Relaxed point defects in PtAgMg2 (Fm-3m)

Each is one defect in a periodic cell, named by the atoms that it adds and removes. Nearby atoms may have rearranged, and its site needn't be the most stable one. Unless it was free, the lattice is the bulk crystal's, which may come from another functional.

Cu in place of one Mg atom (Ag16CuMg31Pt16), relaxed in r2SCAN+rVV10:
64
Lattice="-6.3986 6.3986 -6.3986 6.3986 6.3986 -6.3986 6.3986 -6.3986 -6.3986" pbc="T T T"
Mg 4.804 4.804 -17.592
Ag 3.2 3.2 -15.991
Mg 1.6 1.6 -14.387
Mg 4.812 4.812 -14.41
Pt 0.015 0.015 -12.782
Pt 6.398 0.002 -12.796
Pt 3.184 3.184 -12.782
Ag 6.393 3.2 -12.798
Pt 0.002 6.398 -12.796
Ag 3.2 6.393 -12.798
Ag 3.142 0.058 -12.74
Ag 0.058 3.142 -12.74
Mg 1.6 -1.59 -11.197
Mg -1.59 1.6 -11.197
Cu 1.6 1.6 -11.197
Mg 4.789 1.6 -11.197
Mg 7.998 1.6 -11.197
Mg 1.6 4.789 -11.197
Mg 4.794 4.794 -11.193
Mg 1.6 7.998 -11.197
Ag 0.058 0.058 -9.655
Ag 3.142 3.142 -9.655
Ag 3.2 -3.194 -9.597
Pt 3.184 0.015 -9.613
Ag 6.393 0 -9.597
Pt 9.599 0.002 -9.599
Ag -3.194 3.2 -9.597
Pt 0.015 3.184 -9.613
Pt 6.398 3.198 -9.599
Ag 0 6.393 -9.597
Pt 3.198 6.398 -9.599
Pt 0.002 9.599 -9.599
Mg 4.804 -4.794 -7.993
Mg 1.595 -1.594 -8.003
Mg 4.812 -1.613 -7.985
Mg 7.994 -1.605 -7.993
Mg -1.594 1.595 -8.003
Mg 1.6 1.6 -8.008
Mg 4.794 1.604 -8.003
Mg 7.998 1.6 -7.998
Mg -4.794 4.804 -7.993
Mg -1.613 4.812 -7.985
Mg 1.604 4.794 -8.003
Mg 4.786 4.786 -8.011
Mg -1.605 7.994 -7.993
Mg 1.6 7.998 -7.998
Pt 3.2 -3.201 -6.397
Pt 0.002 0.002 -6.399
Ag 3.2 0 -6.404
Pt -3.201 3.2 -6.397
Ag 0 3.2 -6.404
Pt 3.198 3.198 -6.399
Ag 6.398 3.205 -6.399
Ag 3.205 6.398 -6.399
Mg 1.6 -1.6 -4.799
Mg 4.804 -1.605 -4.803
Mg -1.6 1.6 -4.799
Mg 1.6 1.6 -4.799
Mg 4.799 1.6 -4.799
Mg -1.605 4.804 -4.803
Mg 1.6 4.799 -4.799
Ag 0 0 -3.194
Pt 3.198 0.002 -3.198
Pt 0.002 3.198 -3.198

Cu in place of one Pt atom (Ag16CuMg32Pt15), relaxed in r2SCAN+rVV10:
64
Lattice="-6.3986 6.3986 -6.3986 6.3986 6.3986 -6.3986 6.3986 -6.3986 -6.3986" pbc="T T T"
Mg 4.801 4.801 -14.397
Pt 3.202 3.202 -12.797
Ag 6.399 3.199 -12.797
Ag 3.199 6.399 -12.797
Mg 1.608 1.608 -11.189
Mg 4.798 1.598 -11.199
Mg 7.999 1.598 -11.199
Mg 1.598 4.798 -11.199
Mg 4.801 4.801 -11.197
Mg 1.598 7.999 -11.199
Ag 0 0 -9.609
Pt 3.202 0 -9.595
Ag 6.399 0 -9.598
Pt 9.595 0 -9.595
Pt 0 3.202 -9.595
Ag 3.199 3.199 -9.598
Pt 6.399 3.197 -9.601
Ag 0 6.399 -9.598
Pt 3.197 6.399 -9.601
Pt 0 9.595 -9.595
Mg 1.598 -1.598 -7.999
Mg 4.801 -1.6 -7.997
Mg 7.997 -1.6 -7.997
Mg -1.598 1.598 -7.999
Mg 1.598 1.598 -7.999
Mg 4.801 1.6 -7.997
Mg 7.997 1.6 -7.997
Mg -1.6 4.801 -7.997
Mg 1.6 4.801 -7.997
Mg 4.79 4.79 -8.007
Mg -1.6 7.997 -7.997
Mg 1.6 7.997 -7.997
Pt 3.197 -3.197 -6.399
Ag 6.399 -3.21 -6.399
Pt 0 0 -6.399
Ag 3.199 0 -6.399
Pt 6.399 0 -6.399
Pt -3.197 3.197 -6.399
Ag 0 3.199 -6.399
Pt 3.197 3.197 -6.399
Ag 6.399 3.21 -6.399
Ag -3.21 6.399 -6.399
Pt 0 6.399 -6.399
Ag 3.21 6.399 -6.399
Mg 4.79 -4.79 -4.79
Mg 1.598 -1.598 -4.798
Mg 4.801 -1.6 -4.801
Mg -1.598 1.598 -4.798
Mg 1.598 1.598 -4.798
Mg 4.801 1.6 -4.801
Mg -4.79 4.79 -4.79
Mg -1.6 4.801 -4.801
Mg 1.6 4.801 -4.801
Mg 4.79 4.79 -4.79
Ag 3.199 -3.199 -3.199
Ag 0 0 -3.188
Pt 3.202 0 -3.202
Ag -3.199 3.199 -3.199
Pt 0 3.202 -3.202
Ag 3.199 3.199 -3.199
Mg 1.608 -1.608 -1.608
Mg -1.608 1.608 -1.608
Mg 1.608 1.608 -1.608
Cu 0 0 0

Cu in place of one Ag atom (Ag15CuMg32Pt16), relaxed in r2SCAN+rVV10:
64
Lattice="-6.3986 6.3986 -6.3986 6.3986 6.3986 -6.3986 6.3986 -6.3986 -6.3986" pbc="T T T"
Mg 4.805 4.803 -17.596
Ag 3.204 3.202 -15.997
Pt 6.402 3.201 -15.995
Pt 3.202 6.401 -15.996
Mg 1.603 1.601 -14.394
Mg 4.804 1.6 -14.395
Mg 8 1.599 -14.394
Mg 1.602 4.802 -14.394
Mg 4.805 4.803 -14.395
Mg 1.601 7.998 -14.394
Pt 0.005 0.004 -12.794
Ag 3.203 0.009 -12.788
Pt 6.402 0.002 -12.796
Ag 0.011 3.201 -12.787
Pt 3.204 3.202 -12.79
Ag 6.395 3.202 -12.791
Pt 0.004 6.399 -12.795
Ag 3.203 6.394 -12.79
Mg 1.603 -1.596 -11.197
Mg 4.804 -1.597 -11.198
Mg 8 -1.597 -11.198
Mg -1.595 1.601 -11.197
Mg 1.634 1.632 -11.166
Mg 4.776 1.63 -11.168
Mg 7.999 1.6 -11.198
Mg -1.596 4.802 -11.198
Mg 1.633 4.773 -11.167
Mg 4.776 4.774 -11.169
Mg -1.594 7.998 -11.198
Mg 1.602 7.997 -11.197
Ag 3.204 -3.2 -9.596
Pt 6.402 -3.198 -9.597
Ag 0.012 0.011 -9.597
Pt 3.204 0.008 -9.596
Ag 6.395 0.007 -9.597
Ag -3.199 3.202 -9.596
Pt 0.009 3.202 -9.596
Cu 3.208 3.204 -9.594
Pt 6.396 3.202 -9.596
Pt -3.197 6.401 -9.597
Ag 0.009 6.393 -9.596
Pt 3.204 6.395 -9.596
Ag 6.397 6.396 -9.596
Mg 4.805 -4.798 -7.994
Mg 1.602 -1.596 -7.996
Mg 4.804 -1.597 -7.995
Mg -1.596 1.601 -7.996
Mg 1.633 1.631 -8.025
Mg 4.776 1.629 -8.024
Mg -4.797 4.803 -7.994
Mg -1.596 4.802 -7.995
Mg 1.632 4.773 -8.024
Mg 4.777 4.775 -8.023
Pt 3.202 -3.198 -6.397
Pt 0.004 0.003 -6.399
Ag 3.203 0.008 -6.405
Pt -3.196 3.201 -6.397
Ag 0.01 3.201 -6.405
Pt 3.204 3.202 -6.403
Ag 6.397 3.201 -6.402
Ag 3.203 6.395 -6.403
Mg 1.601 -1.596 -4.8
Mg -1.594 1.6 -4.8
Mg 1.602 1.601 -4.8
